Relaxed structures: Fm-3m Ag(111) on Fm-3m Pd(111)

12 cells of Ag(111) on 13 of Pd(111), with [1-21] along [3-41]; the film is strained by −0.6% and −0.6% in the plane and +0.6% along its normal. The learned potential PET-MAD placed the film on the substrate, for up to three pairs of terminations. DFT then relaxed up to 6 Å on each side of the interface, with the rest of the substrate held and the rest of the film rigid, and the same atoms of each slab alone.

The interface (Ag60Pd78), relaxed in r2SCAN+rVV10:
138
Lattice="-2.7557 9.5462 0 -6.8894 -7.1597 0 0 0 38.4" pbc="T T F"
Pd -6.887 -3.978 7.654
Pd -4.131 -3.978 7.654
Pd -8.265 -1.591 7.654
Pd -5.509 -1.591 7.654
Pd -2.753 -1.591 7.654
Pd -6.887 0.795 7.654
Pd -4.131 0.795 7.654
Pd -1.375 0.795 7.654
Pd -8.265 3.182 7.654
Pd -5.509 3.182 7.654
Pd -2.753 3.182 7.654
Pd -4.131 5.568 7.654
Pd -2.753 7.955 7.654
Pd -6.888 -5.572 9.91
Pd -5.511 -3.185 9.91
Pd -6.888 -0.799 9.91
Pd -4.133 -0.799 9.91
Pd -1.377 -0.799 9.91
Pd -8.266 1.588 9.91
Pd -5.511 1.588 9.91
Pd -2.755 1.588 9.91
Pd -6.888 3.975 9.91
Pd -4.133 3.974 9.91
Pd -1.377 3.975 9.91
Pd -5.511 6.361 9.91
Pd -2.755 6.361 9.91
Pd -5.511 -4.773 12.137
Pd -6.889 -2.387 12.137
Pd -4.134 -2.387 12.137
Pd -8.267 0 12.137
Pd -5.512 0 12.137
Pd -2.756 0 12.137
Pd 0 0 12.137
Pd -6.889 2.387 12.137
Pd -4.134 2.387 12.137
Pd -1.378 2.387 12.137
Pd -5.512 4.773 12.137
Pd -2.756 4.773 12.137
Pd -4.134 7.16 12.137
Pd -6.895 -3.977 14.37
Pd -4.139 -3.967 14.376
Pd -8.276 -1.579 14.388
Pd -5.529 -1.592 14.375
Pd -2.766 -1.577 14.369
Pd -6.889 0.799 14.385
Pd -4.142 0.803 14.361
Pd -1.376 0.803 14.361
Pd -8.256 3.184 14.376
Pd -5.508 3.201 14.37
Pd -2.762 3.201 14.364
Pd -4.138 5.598 14.378
Pd -2.751 7.969 14.386
Pd -6.879 -5.571 16.604
Pd -5.538 -3.175 16.628
Pd -6.915 -0.771 16.645
Pd -4.189 -0.771 16.597
Pd -1.404 -0.773 16.604
Pd -8.263 1.616 16.646
Pd -5.518 1.643 16.605
Pd -2.767 1.622 16.568
Pd -6.882 4.018 16.628
Pd -1.383 3.997 16.614
Pd -4.133 4.051 16.606
Pd -5.545 6.413 16.626
Pd -2.768 6.409 16.65
Pd -2.84 0.026 18.795
Pd -1.349 2.338 18.814
Pd -4.088 2.484 18.809
Pd -5.518 -4.797 18.915
Pd -6.873 -2.377 18.906
Pd -4.208 -2.339 18.906
Pd -0.061 -0.054 18.884
Pd -8.278 0.033 18.94
Pd -5.552 0.123 18.877
Pd -6.883 2.465 18.901
Pd -5.492 4.838 18.915
Pd -2.681 4.794 18.898
Pd -4.197 7.166 18.901
Ag -6.492 -6.193 21.284
Ag -5.818 -3.48 21.269
Ag -2.987 -2.748 21.271
Ag -7.95 -1.538 21.254
Ag -5.05 -0.835 21.289
Ag -2.278 0.087 21.349
Ag -7.17 1.174 21.257
Ag -4.487 1.932 21.337
Ag -1.778 2.914 21.331
Ag -6.552 3.989 21.265
Ag -3.853 4.798 21.283
Ag -3.004 7.678 21.254
Ag -5.35 -5.112 23.643
Ag -7.417 -3.122 23.635
Ag -4.647 -2.351 23.644
Ag -1.888 -1.554 23.64
Ag -6.726 -0.363 23.618
Ag -8.79 1.646 23.618
Ag -6.057 2.425 23.641
Ag -5.362 5.207 23.642
Ag -2.603 6.013 23.615
Ag -3.967 0.427 23.66
Ag -1.208 1.259 23.66
Ag -3.305 3.228 23.658
Ag -6.93 -4.736 25.996
Ag -4.174 -3.941 25.996
Ag -6.241 -1.952 25.996
Ag -3.485 -1.156 25.996
Ag -0.73 -0.361 25.996
Ag -8.308 0.037 25.996
Ag -5.552 0.832 25.996
Ag -2.796 1.628 25.996
Ag -7.619 2.821 25.996
Ag -4.863 3.617 25.996
Ag -2.107 4.412 25.996
Ag -4.174 6.401 25.996
Ag -6.466 -6.328 28.36
Ag -5.777 -3.544 28.36
Ag -3.022 -2.749 28.36
Ag -7.844 -1.555 28.36
Ag -5.089 -0.76 28.36
Ag -2.333 0.036 28.36
Ag -7.155 1.229 28.36
Ag -4.4 2.024 28.36
Ag -1.644 2.82 28.36
Ag -6.466 4.013 28.36
Ag -3.711 4.809 28.36
Ag -3.022 7.593 28.36
Ag -5.321 -5.135 30.734
Ag -7.388 -3.147 30.734
Ag -4.632 -2.351 30.734
Ag -1.876 -1.556 30.734
Ag -6.699 -0.362 30.734
Ag -3.943 0.433 30.734
Ag -1.187 1.229 30.734
Ag -8.765 1.626 30.734
Ag -6.01 2.422 30.734
Ag -3.254 3.217 30.734
Ag -5.321 5.206 30.734
Ag -2.565 6.002 30.734

The strained slab of Fm-3m Ag(111) alone (Ag60), relaxed in r2SCAN+rVV10:
60
Lattice="-2.7557 9.5462 0 -6.8894 -7.1597 0 0 0 23.04" pbc="T T F"
Ag -6.5 -6.319 6.782
Ag -5.815 -3.536 6.784
Ag -3.062 -2.739 6.783
Ag -7.88 -1.545 6.784
Ag -5.123 -0.75 6.784
Ag -2.37 0.045 6.783
Ag -7.192 1.238 6.78
Ag -4.436 2.034 6.785
Ag -1.682 2.83 6.785
Ag -6.502 4.02 6.785
Ag -3.746 4.82 6.783
Ag -3.059 7.603 6.782
Ag -5.352 -5.13 9.161
Ag -7.42 -3.14 9.162
Ag -4.667 -2.342 9.165
Ag -1.91 -1.549 9.161
Ag -6.733 -0.353 9.16
Ag -3.975 0.437 9.164
Ag -1.222 1.236 9.162
Ag -8.803 1.631 9.162
Ag -6.044 2.428 9.163
Ag -3.291 3.222 9.162
Ag -5.356 5.215 9.162
Ag -2.597 6.007 9.164
Ag -6.961 -4.728 11.522
Ag -4.205 -3.932 11.522
Ag -6.272 -1.944 11.522
Ag -3.516 -1.148 11.522
Ag -0.76 -0.353 11.522
Ag -8.339 0.045 11.522
Ag -5.583 0.841 11.522
Ag -2.827 1.636 11.522
Ag -7.65 2.83 11.522
Ag -4.894 3.625 11.522
Ag -2.138 4.421 11.522
Ag -4.205 6.409 11.522
Ag -6.497 -6.32 13.885
Ag -5.808 -3.536 13.885
Ag -3.053 -2.74 13.885
Ag -7.875 -1.547 13.885
Ag -5.119 -0.751 13.885
Ag -2.364 0.044 13.885
Ag -7.186 1.237 13.885
Ag -4.43 2.033 13.885
Ag -1.675 2.828 13.885
Ag -6.497 4.022 13.885
Ag -3.742 4.817 13.885
Ag -3.053 7.601 13.885
Ag -5.352 -5.127 16.26
Ag -7.418 -3.138 16.26
Ag -4.663 -2.343 16.26
Ag -1.907 -1.547 16.26
Ag -6.729 -0.354 16.26
Ag -3.974 0.442 16.26
Ag -1.218 1.237 16.26
Ag -8.796 1.635 16.26
Ag -6.04 2.43 16.26
Ag -3.285 3.226 16.26
Ag -5.352 5.215 16.26
Ag -2.596 6.01 16.26
